Relaxed structures: P63/mmc Ti(0001) on I-4m2 KGa3(110)

9 cells of Ti(0001) on 1 of KGa3(110), with [2-1-10] along [1-11]; the film is strained by −0.6% and −3.7% in the plane and +1.3% along its normal. The learned potential PET-MAD placed the film on the substrate, for up to three pairs of terminations. DFT then relaxed up to 6 Å on each side of the interface, with the rest of the substrate held and the rest of the film rigid, and the same atoms of each slab alone.

The interface (54 Ga, 18 K and 45 Ti atoms), relaxed in r2SCAN+rVV10:
117
Lattice="8.5341 0 0 -4.0594 7.5069 0 0 0 50.4" pbc="T T F"
K -1.432 3.016 6.803
Ga 2.159 7.235 7.688
Ga 2.196 0.124 7.779
Ga 0.026 6.04 7.982
Ga 4.368 1.302 8.102
K 2.415 3.863 8.551
Ga 4.397 7.477 8.703
Ga 5.408 2.884 9.871
Ga -0.919 4.568 9.855
Ga -0.751 1.894 10.195
Ga 5.257 5.585 10.152
K 2.703 1.007 11.183
K 1.716 6.513 11.153
Ga 4.308 4.159 11.943
Ga 0.166 3.353 11.958
Ga 6.203 2.437 12.39
Ga -1.728 5.07 12.39
K 0 0 13.29
Ga 2.237 3.753 13.29
Ga 5.281 0.891 14.19
Ga -0.807 6.615 14.19
Ga 2.897 1.803 14.628
Ga 1.578 5.704 14.628
K -0.475 2.826 15.475
K 4.949 4.68 15.475
Ga 2.03 0.348 16.322
Ga 2.445 7.159 16.322
Ga 4.569 1.316 16.76
Ga -0.094 6.191 16.76
Ga 0 0 17.66
K 2.237 3.753 17.66
Ga 5.49 2.862 18.559
Ga -1.016 4.645 18.559
Ga -0.659 1.951 18.998
Ga 5.134 5.556 18.998
K 2.712 0.927 19.844
K 1.763 6.58 19.844
Ga 0.208 3.406 20.691
Ga 4.267 4.101 20.691
Ga 6.203 2.437 21.129
Ga -1.728 5.07 21.129
K 0 0 22.029
Ga 2.237 3.753 22.029
Ga 5.281 0.891 22.929
Ga -0.807 6.615 22.929
Ga 2.897 1.803 23.367
Ga 1.578 5.704 23.367
K -0.475 2.826 24.214
K 4.949 4.68 24.214
Ga 2.03 0.348 25.061
Ga 2.445 7.159 25.061
Ga 4.569 1.316 25.499
Ga -0.094 6.191 25.499
Ga 0 0 26.399
K 2.237 3.753 26.399
Ga 5.629 2.882 27.129
Ga -0.945 4.591 27.385
Ga 5.017 5.5 27.834
Ga -0.415 2.06 28.104
K 2.824 0.391 28.638
K 1.846 6.644 28.578
Ga 3.91 3.519 28.921
Ga 6.059 2.399 29.805
Ga 1.405 3.083 29.768
Ga -1.909 4.851 29.798
K -0.13 0.354 30.957
K 3.876 4.817 31.505
Ga 5.328 1.428 32.043
Ga 2.5 1.882 32.103
Ga 0.678 3.825 32.134
Ga -1.555 5.619 32.167
Ga 0.966 6.444 32.247
Ti 2.925 0.116 34.083
Ti -1.436 2.766 34.077
Ti 0.054 0.136 34.31
Ti 4.251 2.652 34.292
Ti 2.783 5.128 34.333
Ti 0.005 5.148 34.351
Ti 5.761 0.19 34.466
Ti 1.428 2.588 34.464
Ti 5.685 5.176 34.505
Ti 4.114 1.037 36.548
Ti 7.129 1.118 36.53
Ti 1.364 0.92 36.6
Ti 5.674 3.431 36.563
Ti -0.093 3.537 36.575
Ti 2.864 3.557 36.608
Ti 1.44 5.982 36.628
Ti -1.368 6.081 36.601
Ti 4.183 6.061 36.595
Ti -0.069 0.145 38.972
Ti 2.776 0.145 38.972
Ti 5.62 0.145 38.972
Ti -1.422 2.647 38.972
Ti 1.423 2.647 38.972
Ti 4.267 2.647 38.972
Ti -2.775 5.149 38.972
Ti 0.069 5.149 38.972
Ti 2.914 5.149 38.972
Ti 1.319 1.012 41.358
Ti 4.164 1.012 41.358
Ti 7.009 1.012 41.358
Ti -0.034 3.514 41.358
Ti 2.811 3.514 41.358
Ti 5.655 3.514 41.358
Ti -1.387 6.016 41.358
Ti 1.458 6.016 41.358
Ti 4.302 6.016 41.358
Ti 2.753 0.156 43.558
Ti 5.598 0.156 43.558
Ti 8.442 0.156 43.558
Ti 1.4 2.658 43.558
Ti 4.244 2.658 43.558
Ti 7.089 2.658 43.558
Ti 0.046 5.16 43.558
Ti 2.891 5.16 43.558
Ti 5.736 5.16 43.558

The slab of I-4m2 KGa3(110) alone (54 Ga and 18 K atoms), relaxed in r2SCAN+rVV10:
72
Lattice="8.5341 0 0 -4.0594 7.5069 0 0 0 40.32" pbc="T T F"
K -1.432 3.016 7.122
Ga 2.159 7.235 8.006
Ga 2.196 0.124 8.098
Ga 0.026 6.04 8.3
Ga 4.368 1.302 8.421
K 2.415 3.863 8.87
Ga 4.397 7.477 9.022
Ga 5.408 2.884 10.19
Ga -0.919 4.568 10.174
Ga -0.751 1.894 10.514
Ga 5.257 5.585 10.471
K 2.703 1.007 11.502
K 1.716 6.513 11.472
Ga 0.166 3.353 12.277
Ga 4.308 4.159 12.262
Ga 6.203 2.437 12.709
Ga -1.728 5.07 12.709
K 0 0 13.609
Ga 2.237 3.753 13.609
Ga 5.281 0.891 14.508
Ga -0.807 6.615 14.508
Ga 2.897 1.803 14.947
Ga 1.578 5.704 14.947
K -0.475 2.826 15.793
K 4.949 4.68 15.794
Ga 2.03 0.348 16.64
Ga 2.445 7.159 16.64
Ga 4.569 1.316 17.079
Ga -0.094 6.191 17.079
Ga 0 0 17.978
K 2.237 3.753 17.978
Ga 5.49 2.862 18.878
Ga -1.016 4.645 18.878
Ga -0.659 1.951 19.316
Ga 5.134 5.556 19.316
K 2.712 0.927 20.163
K 1.763 6.58 20.163
Ga 0.208 3.406 21.01
Ga 4.267 4.101 21.01
Ga 6.203 2.437 21.448
Ga -1.728 5.07 21.448
K 0 0 22.348
Ga 2.237 3.753 22.348
Ga 5.281 0.891 23.248
Ga -0.807 6.615 23.248
Ga 2.897 1.803 23.686
Ga 1.578 5.704 23.686
K -0.475 2.826 24.533
K 4.949 4.68 24.533
Ga 2.03 0.348 25.38
Ga 2.445 7.159 25.38
Ga 4.569 1.316 25.818
Ga -0.094 6.191 25.818
Ga 0 0 26.718
K 2.237 3.753 26.718
Ga 5.476 2.878 27.607
Ga -1.011 4.612 27.614
Ga -0.623 1.987 28.077
Ga 5.097 5.515 28.062
K 2.683 0.842 28.839
K 1.819 6.609 28.847
Ga 4.214 4.013 29.813
Ga 0.205 3.475 29.872
Ga 6.219 2.37 30.127
Ga -1.818 5.089 30.142
Ga 2.244 3.693 31.347
K 0.015 0.145 31.402
Ga 5.389 0.746 31.898
Ga -0.953 6.611 31.956
Ga 3.102 1.551 32.238
Ga 1.358 5.805 32.255
K 5.607 3.931 33.203

The strained slab of P63/mmc Ti(0001) alone (45 Ti atoms), relaxed in r2SCAN+rVV10:
45
Lattice="8.5341 0 0 -4.0594 7.5069 0 0 0 22.4" pbc="T T F"
Ti 2.717 0.099 6.614
Ti 5.562 0.097 6.62
Ti 8.407 0.098 6.622
Ti 1.366 2.603 6.619
Ti 4.21 2.602 6.622
Ti 7.053 2.601 6.619
Ti 0.013 5.104 6.622
Ti 2.855 5.103 6.616
Ti 5.7 5.103 6.619
Ti 1.274 0.961 8.803
Ti 4.116 0.959 8.802
Ti 6.961 0.962 8.804
Ti -0.081 3.462 8.803
Ti 2.764 3.465 8.805
Ti 5.611 3.463 8.805
Ti -1.434 5.967 8.802
Ti 1.413 5.965 8.805
Ti 4.255 5.964 8.803
Ti 2.751 0.079 11.202
Ti 5.595 0.079 11.202
Ti 8.44 0.079 11.202
Ti 1.398 2.581 11.202
Ti 4.242 2.581 11.202
Ti 7.087 2.581 11.202
Ti 0.044 5.083 11.202
Ti 2.889 5.083 11.202
Ti 5.734 5.083 11.202
Ti 1.294 0.945 13.588
Ti 4.139 0.945 13.588
Ti 6.984 0.945 13.588
Ti -0.059 3.448 13.588
Ti 2.786 3.448 13.588
Ti 5.63 3.448 13.588
Ti -1.412 5.95 13.588
Ti 1.433 5.95 13.588
Ti 4.277 5.95 13.588
Ti 2.728 0.089 15.788
Ti 5.572 0.089 15.788
Ti 8.417 0.089 15.788
Ti 1.375 2.592 15.788
Ti 4.219 2.592 15.788
Ti 7.064 2.592 15.788
Ti 0.022 5.094 15.788
Ti 2.866 5.094 15.788
Ti 5.711 5.094 15.788
